Relaxed point defects in KGaP2 (P212121)

Each is one defect in a periodic cell, named by the atoms that it adds and removes. Nearby atoms may have rearranged, and its site needn't be the most stable one. Unless it was free, the lattice is the bulk crystal's, which may come from another functional.

K in place of one P atom (Ga16K17P31, charge +1, atomic moments summing to 0.5 μB), loosely relaxed in r2SCAN:
64
Lattice="10.4947 0 0 5.2473 -10.4829 0 0 0 -14.5615" pbc="T T T"
Ga 13.712 -10.474 -14.541
P 9.253 -8.629 -13.349
P 14.508 -8.626 -13.261
P 7.692 -7.086 -13.325
P 12.937 -7.067 -13.257
P 3.996 -3.369 -13.278
P 9.276 -3.413 -13.298
P 7.703 -1.863 -13.29
P 2.431 -1.813 -13.286
K 11.743 -9.806 -11.725
K 6.6 -4.465 -11.693
K 6.626 -9.673 -11.591
K 11.838 -4.49 -11.526
K 9.132 -1.727 -10.375
K 9.204 -7.062 -10.328
K 3.75 -1.875 -10.261
K 3.875 -7.119 -10.226
P 12.993 -9.657 -8.761
P 6.53 -5.765 -8.781
P 8.093 -4.243 -8.622
P 6.28 -0.778 -8.639
P 7.938 -9.548 -8.547
P 2.722 -4.422 -8.486
P 1.1 -0.596 -8.511
P 11.67 -5.974 -8.421
Ga 14.844 -10.185 -7.402
Ga 7.132 -7.568 -7.41
Ga 4.666 -5.272 -7.353
Ga 9.786 -10.396 -7.271
Ga 1.904 -2.521 -7.261
Ga 7.198 -2.501 -7.268
Ga 12.501 -7.889 -7.234
Ga 9.802 -5.085 -7.211
P 4.416 -7.712 -6.481
P 5.364 -3.386 -5.972
P 10.568 -8.566 -5.915
P 9.009 -6.994 -5.941
P 10.548 -3.172 -5.921
P 3.792 -1.822 -5.95
P 9.017 -1.571 -5.935
K 6.875 -9.886 -5.41
K 11.84 -5.869 -4.503
K 6.455 -5.976 -4.33
K 6.402 -0.638 -4.311
K 1.659 -1.862 -3.395
K 14.376 -8.698 -3.14
K 4.264 -3.464 -2.969
K 9.004 -3.307 -3.008
K 9.256 -8.491 -2.88
P 6.594 -9.709 -1.414
P 10.369 -5.976 -1.394
P 11.88 -9.7 -1.306
P 5.056 -6.043 -1.339
P 6.63 -4.498 -1.285
P 11.919 -4.421 -1.349
P 5.076 -0.782 -1.336
P 10.26 -0.762 -1.298
Ga 5.848 -7.866 -0.053
Ga 3.217 0 -0.059
Ga 11.122 -7.81 -0.045
Ga 8.522 -5.267 -0.042
Ga 3.24 -5.24 -0.003
Ga 5.859 -2.611 -0.017
Ga 11.098 -2.596 -0.017

K in place of one P atom (Ga16K17P31, charge -3, atomic moments summing to 0.5 μB), relaxed in r2SCAN:
64
Lattice="10.4947 0 0 5.2473 -10.4829 0 0 0 -14.5615" pbc="T T T"
Ga 10.967 -7.844 -14.552
Ga 8.438 -5.206 -14.52
Ga 5.776 -2.523 -14.521
P 2.182 -1.681 -13.575
P 14.503 -8.686 -13.515
P 12.939 -7.1 -13.367
P 3.788 -3.213 -13.337
P 9.179 -8.608 -13.196
P 7.641 -7.021 -13.161
P 9.186 -3.364 -13.186
P 7.599 -1.826 -13.12
K 6.535 -9.71 -11.619
K 11.917 -9.643 -11.604
K 11.85 -4.391 -11.573
K 6.504 -4.48 -11.48
K 4.052 -1.779 -10.477
K 3.999 -7.1 -10.365
K 9.207 -7.128 -10.15
K 9.221 -1.926 -10.164
P 1.501 -0.877 -8.832
P 8.222 -9.739 -8.725
P 6.594 -0.702 -8.698
P 13.417 -9.589 -8.638
P 11.91 -5.97 -8.617
P 8.039 -4.56 -8.588
P 3.016 -4.456 -8.61
P 6.501 -6.171 -8.393
Ga 15.519 -10.218 -7.582
Ga 7.373 -2.562 -7.414
Ga 10.016 -10.448 -7.339
Ga 9.996 -5.184 -7.346
Ga 2.21 -2.604 -7.349
Ga 7.136 -8.242 -7.104
Ga 12.721 -7.751 -7.147
Ga 4.701 -5.276 -7.065
P 9.298 -1.642 -6.299
P 9.205 -7.099 -6.121
P 10.791 -3.243 -6.084
P 10.814 -8.624 -6.039
P 5.639 -3.324 -6.001
P 4.009 -1.801 -5.96
P 3.723 -6.801 -5.568
K 4.987 -9.641 -4.389
K 11.497 -5.795 -4.421
K 6.721 -0.808 -4.178
K 6.631 -6.458 -4.1
K 8.847 -3.708 -3.575
K 4.092 -3.892 -3.386
K 9.487 -8.658 -3.269
K 1.898 -1.478 -3.146
K 13.546 -7.655 -2.302
P 9.545 -1.286 -1.767
P 6.945 -9.08 -1.718
P 10.222 -6.027 -1.365
P 11.802 -4.477 -1.385
P 11.691 -9.731 -1.278
P 6.637 -4.312 -1.269
P 4.927 -0.809 -1.345
P 5.096 -5.84 -1.193
Ga 10.783 -2.574 -0.28
Ga 8.321 -10.256 -0.236
Ga 8.362 -0.146 -0.177
Ga 5.944 -7.771 -0.145
Ga 3.162 -5.142 -0.002

Ga in place of one K atom (Ga17K15P32, charge -2), relaxed in r2SCAN:
64
Lattice="10.4947 0 0 5.2473 -10.4829 0 0 0 -14.5615" pbc="T T T"
Ga 3.389 -5.327 -14.412
Ga 5.778 -2.815 -14.378
Ga 11.023 -2.444 -14.446
Ga 3.048 -0.019 -14.419
P 14.546 -8.777 -13.45
P 9.239 -8.622 -13.303
P 12.971 -7.236 -13.29
P 7.625 -7.125 -13.34
P 9.206 -3.464 -13.309
P 7.673 -1.888 -13.277
P 4.327 -3.862 -12.93
P 1.719 -1.163 -12.868
Ga 6.222 -9.49 -11.836
K 11.939 -4.459 -11.737
K 11.845 -9.773 -11.618
K 6.896 -4.499 -11.42
K 9.476 -1.582 -10.586
K 4.161 -7.034 -10.51
K 3.803 -1.757 -10.509
K 8.993 -7.263 -10.338
P 13.315 -9.715 -8.618
P 11.749 -6.034 -8.611
P 2.81 -4.46 -8.608
P 6.511 -0.803 -8.587
P 8.093 -9.725 -8.502
P 6.56 -6.018 -8.505
P 8.126 -4.464 -8.523
P 1.289 -0.782 -8.492
Ga 15.142 -10.472 -7.266
Ga 12.533 -7.881 -7.313
Ga 4.654 -5.227 -7.292
Ga 7.299 -2.633 -7.277
Ga 7.302 -7.892 -7.227
Ga 9.942 -5.259 -7.235
Ga 2.055 -2.651 -7.247
Ga 4.681 -0.02 -7.228
P 5.414 -8.626 -5.957
P 3.857 -7.068 -5.995
P 5.471 -3.43 -5.962
P 10.749 -8.667 -5.924
P 9.173 -7.115 -5.918
P 10.7 -3.403 -5.929
P 3.912 -1.881 -5.939
P 9.124 -1.846 -5.949
K 1.323 -0.706 -4.392
K 6.535 -6.013 -4.336
K 11.82 -5.957 -4.223
K 6.489 -0.873 -4.165
K 14.342 -8.638 -3.007
K 3.913 -3.387 -2.968
K 9.271 -3.42 -2.964
K 9.233 -8.59 -2.897
P 6.613 -9.749 -1.481
P 10.286 -0.809 -1.495
P 5.056 -6.054 -1.442
P 6.607 -4.49 -1.395
P 11.729 -9.863 -1.281
P 10.424 -5.971 -1.271
P 11.964 -4.382 -1.054
P 4.91 -0.94 -1.116
Ga 5.863 -7.904 -0.18
Ga 8.445 -5.284 -0.077
Ga 8.443 -0.14 -0.111
Ga 11.105 -7.905 -0.023

Ga in place of one K atom (Ga17K15P32, charge -4), loosely relaxed in r2SCAN:
64
Lattice="10.4947 0 0 5.2473 -10.4829 0 0 0 -14.5615" pbc="T T T"
Ga 10.98 -7.699 -14.492
Ga 5.736 -2.818 -14.364
Ga 3.106 -5.299 -14.24
P 9.113 -8.658 -13.37
P 9.23 -3.444 -13.391
P 7.594 -7.061 -13.341
P 7.665 -1.892 -13.347
P 14.879 -9.08 -13.129
P 1.91 -1.377 -13.128
P 12.247 -6.663 -12.927
P 4.362 -3.912 -12.867
Ga 6.541 -9.706 -12.085
K 11.979 -9.575 -11.806
K 7.012 -4.371 -11.409
K 11.835 -4.039 -11.408
K 4.286 -6.769 -10.989
K 9.593 -1.154 -10.913
K 3.897 -1.506 -10.726
K 9.092 -7.306 -10.454
P 13.295 -9.757 -8.624
P 6.495 -0.85 -8.583
P 8.116 -9.781 -8.472
P 6.563 -6.072 -8.527
P 11.751 -6.06 -8.521
P 2.833 -4.51 -8.529
P 8.13 -4.517 -8.489
P 1.317 -0.857 -8.513
Ga 12.541 -7.931 -7.292
Ga 4.685 -5.296 -7.257
Ga 7.293 -2.672 -7.267
Ga 9.902 -0.039 -7.31
Ga 7.309 -7.938 -7.236
Ga 9.934 -5.294 -7.179
Ga 2.063 -2.695 -7.206
Ga 4.689 -0.078 -7.184
P 5.427 -8.695 -5.977
P 3.877 -7.139 -5.978
P 9.115 -1.857 -5.96
P 10.746 -8.706 -5.894
P 9.153 -7.168 -5.892
P 5.495 -3.49 -5.915
P 10.677 -3.417 -5.896
P 3.929 -1.939 -5.883
K 1.328 -0.743 -4.383
K 11.837 -5.94 -4.265
K 6.499 -6.161 -4.171
K 6.525 -0.844 -4.089
K 14.294 -8.596 -2.975
K 3.932 -3.359 -2.861
K 9.13 -3.358 -2.93
K 9.296 -8.615 -2.837
P 6.57 -9.673 -1.565
P 10.265 -0.751 -1.593
P 10.306 -5.93 -1.456
P 6.47 -4.55 -1.367
P 4.879 -6.093 -1.289
P 11.88 -4.38 -1.295
P 5.019 -0.852 -1.158
P 11.807 -9.718 -1.13
Ga 8.41 -5.278 -0.115
Ga 11.024 -2.48 -0.071
Ga 5.776 -7.937 -0.042
Ga 8.572 -0.077 -0.021
Ga 3.039 -0.014 -0.039

Ga in place of one K atom (Ga17K15P32, charge -1, atomic moments summing to 0.4 μB), relaxed in r2SCAN:
64
Lattice="10.4947 0 0 5.2473 -10.4829 0 0 0 -14.5615" pbc="T T T"
Ga 8.484 -5.268 -14.552
Ga 11.104 -2.576 -14.552
Ga 11.125 -7.865 -14.521
Ga 3.259 -5.281 -14.511
Ga 5.851 -2.63 -14.537
P 9.227 -8.676 -13.269
P 14.588 -8.713 -13.254
P 7.682 -7.107 -13.272
P 9.264 -3.406 -13.27
P 7.699 -1.853 -13.261
P 12.982 -7.131 -13.22
P 4.007 -3.396 -13.231
P 2.414 -1.771 -13.249
Ga 6.758 -9.895 -12.065
K 11.837 -9.743 -11.57
K 11.862 -4.568 -11.591
K 6.596 -4.486 -11.546
K 9.283 -1.713 -10.392
K 4.177 -7.388 -10.274
K 9.012 -7.257 -10.291
K 3.8 -1.768 -10.306
P 13.249 -9.73 -8.565
P 11.726 -6.034 -8.6
P 2.79 -4.467 -8.605
P 8.055 -4.445 -8.585
P 6.447 -0.8 -8.552
P 8.036 -9.717 -8.507
P 6.501 -6.006 -8.545
P 1.238 -0.782 -8.516
Ga 15.108 -10.476 -7.255
Ga 12.486 -7.873 -7.285
Ga 4.624 -5.225 -7.276
Ga 9.887 -5.235 -7.276
Ga 2.009 -2.651 -7.254
Ga 7.252 -2.639 -7.266
Ga 7.253 -7.873 -7.245
Ga 4.612 0.001 -7.205
P 5.39 -8.625 -5.963
P 3.828 -7.069 -5.981
P 9.104 -7.072 -5.95
P 9.095 -1.854 -5.956
P 10.672 -8.626 -5.936
P 5.428 -3.423 -5.941
P 10.66 -3.411 -5.946
P 3.859 -1.877 -5.933
K 1.278 -0.72 -4.367
K 6.499 -6.007 -4.277
K 11.766 -5.964 -4.266
K 6.521 -0.746 -4.28
K 9.245 -8.591 -2.964
K 14.432 -8.594 -2.989
K 9.211 -3.382 -2.975
K 3.955 -3.355 -2.947
P 6.632 -9.708 -1.433
P 10.336 -0.793 -1.378
P 11.889 -9.72 -1.268
P 5.076 -6.042 -1.307
P 10.344 -6.032 -1.275
P 6.625 -4.478 -1.292
P 5.087 -0.793 -1.302
P 11.891 -4.465 -1.247
Ga 5.884 -7.915 -0.024
Ga 3.185 -0.004 -0.049
Ga 8.529 -0.038 -0.001

Ga in place of one P atom (Ga17K16P31, charge +2), loosely relaxed in r2SCAN:
64
Lattice="10.4947 0 0 5.2473 -10.4829 0 0 0 -14.5615" pbc="T T T"
Ga 11.102 -7.854 -14.555
Ga 11.111 -2.598 -14.558
Ga 8.484 -0.032 -14.554
Ga 8.485 -5.258 -14.533
Ga 5.862 -2.599 -14.546
P 9.251 -8.657 -13.278
P 14.516 -8.651 -13.289
P 7.688 -7.104 -13.257
P 12.951 -7.099 -13.276
P 4.008 -3.399 -13.271
P 9.264 -3.397 -13.261
P 2.448 -1.841 -13.249
P 7.697 -1.847 -13.239
K 6.595 -9.757 -11.651
K 6.591 -4.533 -11.657
K 11.856 -4.514 -11.659
K 11.851 -9.744 -11.642
K 3.925 -7.095 -10.401
K 9.218 -7.084 -10.415
K 3.993 -1.921 -10.357
K 9.166 -1.92 -10.37
P 8.097 -9.764 -8.616
P 13.307 -9.655 -8.554
P 11.739 -6.049 -8.591
P 2.797 -4.498 -8.621
P 8.023 -4.493 -8.577
P 1.314 -0.826 -8.615
P 6.522 -0.742 -8.58
P 6.457 -6.037 -8.538
Ga 7.462 -7.872 -7.413
Ga 9.892 -0.192 -7.436
Ga 9.896 -5.236 -7.289
Ga 2.047 -2.69 -7.295
Ga 7.26 -2.631 -7.308
Ga 4.668 -0.03 -7.263
Ga 12.467 -7.823 -7.191
Ga 4.594 -5.173 -7.213
Ga 5.09 -8.354 -6.518
P 9.118 -7.121 -5.96
P 10.69 -3.41 -5.973
P 3.864 -1.87 -5.982
P 9.137 -1.859 -6.002
P 10.667 -8.69 -5.917
P 5.465 -3.371 -5.948
P 3.673 -6.84 -5.733
K 6.606 -5.896 -4.193
K 11.6 -5.927 -4.166
K 1.336 -0.76 -4.249
K 6.562 -0.771 -4.192
K 9.24 -8.593 -2.876
K 3.951 -3.377 -2.947
K 9.211 -3.314 -2.901
K 14.339 -8.493 -2.77
P 6.623 -9.693 -1.334
P 11.861 -9.722 -1.27
P 5.098 -5.993 -1.307
P 10.318 -6.01 -1.275
P 11.876 -4.458 -1.279
P 6.647 -4.441 -1.269
P 5.067 -0.795 -1.305
P 10.323 -0.774 -1.324
Ga 5.865 -7.841 -0.019
Ga 3.243 -5.257 -0.001
Ga 3.225 -0.023 -0.012

Ga in place of one P atom (Ga17K16P31, charge -4), relaxed in r2SCAN:
64
Lattice="10.4947 0 0 5.2473 -10.4829 0 0 0 -14.5615" pbc="T T T"
Ga 11.034 -2.581 -14.552
Ga 11.044 -7.823 -14.474
Ga 3.218 -5.253 -14.52
Ga 8.41 -5.226 -14.51
Ga 5.862 -2.595 -14.516
P 14.515 -8.638 -13.281
P 9.19 -8.584 -13.181
P 12.942 -7.094 -13.218
P 7.594 -7.047 -13.223
P 3.997 -3.394 -13.228
P 9.222 -3.403 -13.176
P 2.426 -1.834 -13.245
P 7.674 -1.839 -13.164
K 11.807 -9.726 -11.689
K 11.837 -4.51 -11.668
K 6.574 -9.765 -11.641
K 6.617 -4.409 -11.469
K 4.052 -7.114 -10.319
K 9.198 -1.853 -10.256
K 3.845 -1.829 -10.3
K 9.153 -7.062 -10.246
P 13.273 -9.657 -8.783
P 2.875 -4.46 -8.765
P 11.791 -5.995 -8.739
P 6.496 -0.76 -8.724
P 7.998 -9.74 -8.629
P 6.657 -5.844 -8.557
P 8.238 -4.298 -8.364
P 1.195 -0.839 -8.441
Ga 9.941 -10.451 -7.372
Ga 7.329 -7.814 -7.362
Ga 12.544 -7.831 -7.407
Ga 4.682 -5.141 -7.336
Ga 14.987 -10.396 -7.243
Ga 2.089 -2.777 -7.201
Ga 10.141 -5.193 -7.089
Ga 7.326 -2.413 -7.103
P 5.463 -8.535 -6.151
P 3.881 -7.011 -6.094
P 3.924 -1.784 -6.058
P 10.748 -8.635 -6.047
P 9.163 -7.1 -6.015
P 5.453 -3.365 -5.963
P 8.692 -1.223 -5.684
P 11.388 -3.927 -5.627
K 1.152 -0.863 -4.586
K 6.461 -6.134 -4.224
K 6.178 -0.761 -4.093
K 12.022 -6.417 -3.913
K 14.389 -9.076 -3.371
K 9.216 -3.45 -3.307
K 3.743 -3.332 -3.065
K 9.269 -8.606 -3.023
Ga 6.618 -9.717 -1.667
P 10.147 -0.945 -1.387
P 5.009 -5.964 -1.323
P 6.599 -4.415 -1.313
P 11.851 -9.656 -1.216
P 10.259 -6.009 -1.239
P 11.827 -4.468 -1.205
P 5.068 -0.755 -1.176
Ga 5.859 -7.926 -0.176
Ga 8.348 -10.414 -0.06
Ga 8.496 -0.043 -0.004

Ga in place of one P atom (Ga17K16P31, charge +1, atomic moments summing to 0.6 μB), relaxed in r2SCAN:
64
Lattice="10.4947 0 0 5.2473 -10.4829 0 0 0 -14.5615" pbc="T T T"
Ga 11.108 -7.852 -14.552
Ga 3.249 -5.253 -14.559
Ga 5.868 -2.601 -14.553
Ga 8.489 -5.253 -14.539
P 9.256 -8.653 -13.275
P 14.523 -8.647 -13.288
P 7.693 -7.098 -13.259
P 12.957 -7.095 -13.268
P 4.015 -3.393 -13.269
P 9.272 -3.392 -13.265
P 2.451 -1.836 -13.259
P 7.703 -1.843 -13.246
K 6.601 -9.752 -11.613
K 11.85 -9.744 -11.611
K 6.596 -4.518 -11.612
K 11.852 -4.509 -11.622
K 3.921 -7.119 -10.339
K 9.179 -7.113 -10.343
K 3.937 -1.902 -10.319
K 9.158 -1.893 -10.327
P 8.067 -9.73 -8.607
P 13.29 -9.692 -8.574
P 11.747 -6.046 -8.602
P 2.806 -4.485 -8.623
P 8.039 -4.479 -8.593
P 1.265 -0.811 -8.604
P 6.492 -0.771 -8.591
P 6.482 -6.034 -8.544
Ga 7.421 -7.863 -7.315
Ga 9.908 -5.229 -7.298
Ga 2.031 -2.67 -7.307
Ga 7.24 -2.643 -7.306
Ga 9.858 -0.157 -7.345
Ga 4.649 -0.008 -7.277
Ga 12.49 -7.848 -7.218
Ga 4.61 -5.194 -7.23
Ga 5.205 -8.454 -6.374
P 9.15 -7.088 -5.953
P 5.438 -3.376 -5.954
P 10.69 -3.412 -5.975
P 3.853 -1.854 -5.993
P 9.102 -1.894 -5.981
P 10.678 -8.676 -5.933
P 3.704 -6.888 -5.791
K 6.586 -5.9 -4.259
K 1.3 -0.74 -4.314
K 11.646 -5.936 -4.207
K 6.544 -0.759 -4.243
K 3.953 -3.374 -2.98
K 9.245 -8.591 -2.923
K 9.219 -3.328 -2.936
K 14.348 -8.506 -2.829
P 6.629 -9.692 -1.345
P 11.87 -9.714 -1.279
P 5.098 -5.997 -1.314
P 10.325 -6.014 -1.283
P 11.882 -4.46 -1.285
P 6.65 -4.444 -1.284
P 5.077 -0.79 -1.311
P 10.327 -0.773 -1.334
Ga 5.871 -7.842 -0.024
Ga 11.117 -2.598 -0.006
Ga 3.232 -0.016 -0.019
Ga 8.49 -0.025 0.001

P in place of one K atom (Ga16K15P33, charge +2), relaxed in r2SCAN:
64
Lattice="10.4947 0 0 5.2473 -10.4829 0 0 0 -14.5615" pbc="T T T"
Ga 5.794 -7.83 -14.53
Ga 11.183 -7.798 -14.503
Ga 8.472 -5.206 -14.49
Ga 5.883 -2.566 -14.532
Ga 11.026 -2.523 -14.519
Ga 3.239 -5.179 -14.408
P 9.056 -8.686 -13.447
P 2.563 -1.638 -13.329
P 14.501 -8.641 -13.221
P 7.628 -7.061 -13.246
P 4.049 -3.269 -13.157
P 9.24 -3.326 -13.206
P 7.689 -1.771 -13.24
P 12.954 -7.069 -13.145
P 8.168 -10.274 -12.092
K 11.653 -9.845 -11.585
K 11.697 -4.552 -11.507
K 6.696 -4.308 -11.454
K 10.122 -0.641 -11.221
K 4.022 -7.249 -10.266
K 8.97 -7.385 -10.225
K 3.916 -2.059 -10.064
P 13.243 -9.786 -8.648
P 11.656 -6.14 -8.573
P 2.718 -4.604 -8.603
P 6.468 -0.873 -8.616
P 6.47 -6.04 -8.544
P 8.039 -4.538 -8.546
P 7.946 -9.867 -8.301
P 1.216 -0.847 -8.307
Ga 12.45 -7.974 -7.307
Ga 4.575 -5.297 -7.268
Ga 9.851 -5.317 -7.252
Ga 7.258 -2.694 -7.309
Ga 9.733 -0.029 -7.252
Ga 7.168 -7.873 -7.244
Ga 1.986 -2.836 -7.237
Ga 4.706 -0.116 -7.242
P 5.324 -8.662 -5.991
P 10.642 -8.73 -5.962
P 9.058 -7.18 -5.982
P 3.769 -7.126 -5.983
P 5.424 -3.494 -5.966
P 3.856 -1.981 -6.002
P 9.062 -1.904 -5.959
P 10.618 -3.481 -5.932
K 1.274 -0.732 -4.362
K 6.542 -0.788 -4.284
K 6.482 -6.05 -4.205
K 11.728 -6.006 -4.244
K 9.238 -8.505 -2.99
K 14.382 -8.531 -2.997
K 3.962 -3.382 -2.979
K 9.18 -3.362 -2.964
P 6.521 -9.612 -1.447
P 5.134 -0.767 -1.381
P 11.863 -9.642 -1.274
P 10.281 -0.747 -1.33
P 5.022 -5.956 -1.222
P 10.354 -5.959 -1.2
P 6.619 -4.435 -1.247
P 11.892 -4.384 -1.169
Ga 8.411 -10.463 -0.373
Ga 13.715 -10.446 0.001

P in place of one K atom (Ga16K15P33, charge -2), loosely relaxed in r2SCAN:
64
Lattice="10.4947 0 0 5.2473 -10.4829 0 0 0 -14.5615" pbc="T T T"
Ga 11.225 -7.853 -14.555
Ga 3.273 -0.004 -14.528
P 14.748 -8.749 -13.447
P 7.793 -7.071 -13.368
P 9.359 -8.633 -13.291
P 13.112 -7.137 -13.279
P 4.093 -3.385 -13.3
P 9.332 -3.397 -13.326
P 7.772 -1.841 -13.329
P 2.492 -1.845 -13.249
P 5.158 -9.574 -11.777
K 12.142 -9.731 -11.566
K 11.872 -4.606 -11.648
K 6.644 -4.498 -11.604
K 8.764 -7.407 -10.357
K 9.348 -1.748 -10.393
K 3.693 -1.6 -10.365
K 3.994 -7.219 -10.174
P 11.671 -6.039 -8.585
P 2.733 -4.454 -8.579
P 8.018 -4.454 -8.578
P 13.203 -9.724 -8.478
P 6.46 -6.008 -8.518
P 6.4 -0.788 -8.511
P 7.98 -9.73 -8.416
P 1.193 -0.793 -8.415
Ga 4.585 -5.214 -7.262
Ga 9.841 -5.241 -7.264
Ga 7.225 -2.64 -7.264
Ga 15.056 -10.473 -7.197
Ga 7.203 -7.867 -7.198
Ga 12.438 -7.87 -7.238
Ga 1.982 -2.651 -7.2
Ga 4.573 -0.006 -7.159
P 3.786 -7.044 -5.95
P 5.336 -8.602 -5.919
P 10.624 -8.621 -5.896
P 9.063 -7.066 -5.916
P 5.411 -3.429 -5.933
P 10.62 -3.425 -5.925
P 3.844 -1.896 -5.887
P 9.055 -1.874 -5.922
K 1.291 -0.689 -4.383
K 6.511 -5.965 -4.312
K 11.767 -5.949 -4.286
K 6.518 -0.744 -4.282
K 9.288 -3.361 -2.96
K 14.481 -8.556 -2.944
K 9.275 -8.546 -2.908
K 4.007 -3.333 -2.939
P 6.746 -9.733 -1.415
P 11.935 -9.714 -1.356
P 5.178 -5.997 -1.384
P 6.725 -4.436 -1.374
P 10.422 -0.802 -1.418
P 10.453 -6.016 -1.328
P 11.995 -4.46 -1.301
P 5.116 -0.772 -1.323
Ga 6.03 -7.858 -0.132
Ga 8.581 -5.249 -0.066
Ga 8.569 -0.061 -0.104
Ga 3.358 -5.279 0.001
Ga 5.937 -2.606 -0.049
Ga 11.194 -2.588 -0.03

P in place of one K atom (Ga16K15P33, charge -4), loosely relaxed in r2SCAN:
64
Lattice="10.4947 0 0 5.2473 -10.4829 0 0 0 -14.5615" pbc="T T T"
Ga 13.735 -10.457 -14.498
Ga 5.805 -7.89 -14.54
P 2.277 -1.714 -13.543
P 9.227 -8.656 -13.358
P 7.66 -7.084 -13.342
P 12.903 -7.028 -13.257
P 9.225 -3.399 -13.319
P 3.907 -3.306 -13.332
P 14.481 -8.609 -13.174
P 7.654 -1.831 -13.242
P 1.325 -0.855 -11.915
K 6.312 -4.248 -11.251
K 11.783 -9.266 -11.188
K 11.827 -4.277 -11.207
K 4.001 -1.294 -10.541
K 8.591 -7.453 -10.408
K 9.278 -1.663 -10.312
K 3.895 -7.063 -10.06
P 11.299 -6.661 -8.955
P 3.558 -3.94 -8.883
P 8.112 -4.51 -8.584
P 6.53 -0.843 -8.456
P 13.364 -9.798 -8.42
P 6.583 -6.086 -8.439
P 8.142 -9.719 -8.33
P 1.343 -0.758 -8.335
Ga 9.998 -5.45 -7.469
Ga 12.394 -7.908 -7.37
Ga 2.321 -2.679 -7.39
Ga 4.754 -5.081 -7.313
Ga 7.348 -2.722 -7.227
Ga 7.342 -7.891 -7.093
Ga 4.719 -0.033 -7.065
Ga 9.962 -0.03 -7.132
P 10.889 -3.578 -6.165
P 3.805 -6.98 -6.098
P 9.291 -2.036 -5.99
P 5.357 -8.558 -5.894
P 10.742 -8.646 -5.774
P 9.179 -7.076 -5.798
P 4.001 -1.901 -5.76
P 5.597 -3.417 -5.749
K 1.329 -0.756 -4.45
K 6.487 -6.051 -4.25
K 11.827 -5.99 -4.302
K 6.746 -0.736 -4.29
K 9.205 -3.52 -3.168
K 9.217 -8.617 -2.957
K 14.394 -8.506 -3.033
K 3.967 -3.333 -2.908
P 6.54 -9.663 -1.44
P 10.277 -6.031 -1.355
P 11.824 -4.474 -1.401
P 5.118 -0.736 -1.386
P 10.208 -0.746 -1.446
P 11.914 -9.659 -1.298
P 5.022 -6.009 -1.294
P 6.584 -4.449 -1.315
Ga 8.443 -10.417 -0.159
Ga 10.975 -2.611 -0.162
Ga 11.088 -7.824 -0.011
Ga 3.169 -5.206 0
Ga 8.438 -5.244 -0.026
Ga 5.82 -2.576 -0.005

P in place of one K atom (Ga16K15P33, charge +1, atomic moments summing to 0.5 μB), relaxed in r2SCAN:
64
Lattice="10.4947 0 0 5.2473 -10.4829 0 0 0 -14.5615" pbc="T T T"
Ga 5.796 -7.819 -14.536
Ga 11.156 -7.815 -14.497
Ga 8.456 -5.217 -14.504
Ga 5.87 -2.561 -14.544
Ga 11.024 -2.53 -14.534
Ga 3.226 -5.182 -14.423
P 9.056 -8.692 -13.432
P 2.547 -1.638 -13.352
P 14.488 -8.629 -13.237
P 7.616 -7.055 -13.241
P 4.03 -3.273 -13.176
P 9.232 -3.331 -13.226
P 7.681 -1.771 -13.246
P 12.935 -7.064 -13.15
P 8.269 -10.328 -12.078
K 11.659 -9.852 -11.543
K 11.688 -4.531 -11.466
K 6.697 -4.311 -11.441
K 10.175 -0.615 -11.254
K 8.939 -7.377 -10.221
K 4 -7.239 -10.249
K 3.937 -2.07 -10.035
P 13.25 -9.786 -8.627
P 11.662 -6.137 -8.573
P 2.734 -4.6 -8.578
P 8.048 -4.532 -8.573
P 6.477 -0.874 -8.579
P 6.466 -6.055 -8.545
P 1.22 -0.864 -8.373
P 7.947 -9.845 -8.288
Ga 12.459 -7.969 -7.296
Ga 4.595 -5.304 -7.251
Ga 9.848 -5.308 -7.251
Ga 7.262 -2.713 -7.294
Ga 9.766 -0.043 -7.252
Ga 7.167 -7.868 -7.206
Ga 2.003 -2.811 -7.221
Ga 4.695 -0.103 -7.221
P 5.332 -8.687 -5.956
P 3.78 -7.139 -5.971
P 5.422 -3.49 -5.954
P 3.855 -1.957 -5.973
P 9.074 -1.915 -5.954
P 10.639 -8.708 -5.949
P 9.062 -7.153 -5.95
P 10.634 -3.48 -5.925
K 1.266 -0.745 -4.365
K 11.731 -6.011 -4.259
K 6.544 -0.779 -4.325
K 6.464 -6.048 -4.23
K 9.228 -8.514 -3.006
K 14.382 -8.531 -3.002
K 3.954 -3.381 -2.996
K 9.172 -3.371 -2.977
P 6.519 -9.607 -1.449
P 5.13 -0.769 -1.412
P 11.856 -9.638 -1.292
P 6.604 -4.436 -1.261
P 10.28 -0.742 -1.336
P 5.011 -5.957 -1.241
P 10.343 -5.973 -1.209
P 11.877 -4.395 -1.188
Ga 8.422 -10.452 -0.376
Ga 13.703 -10.443 -0.008
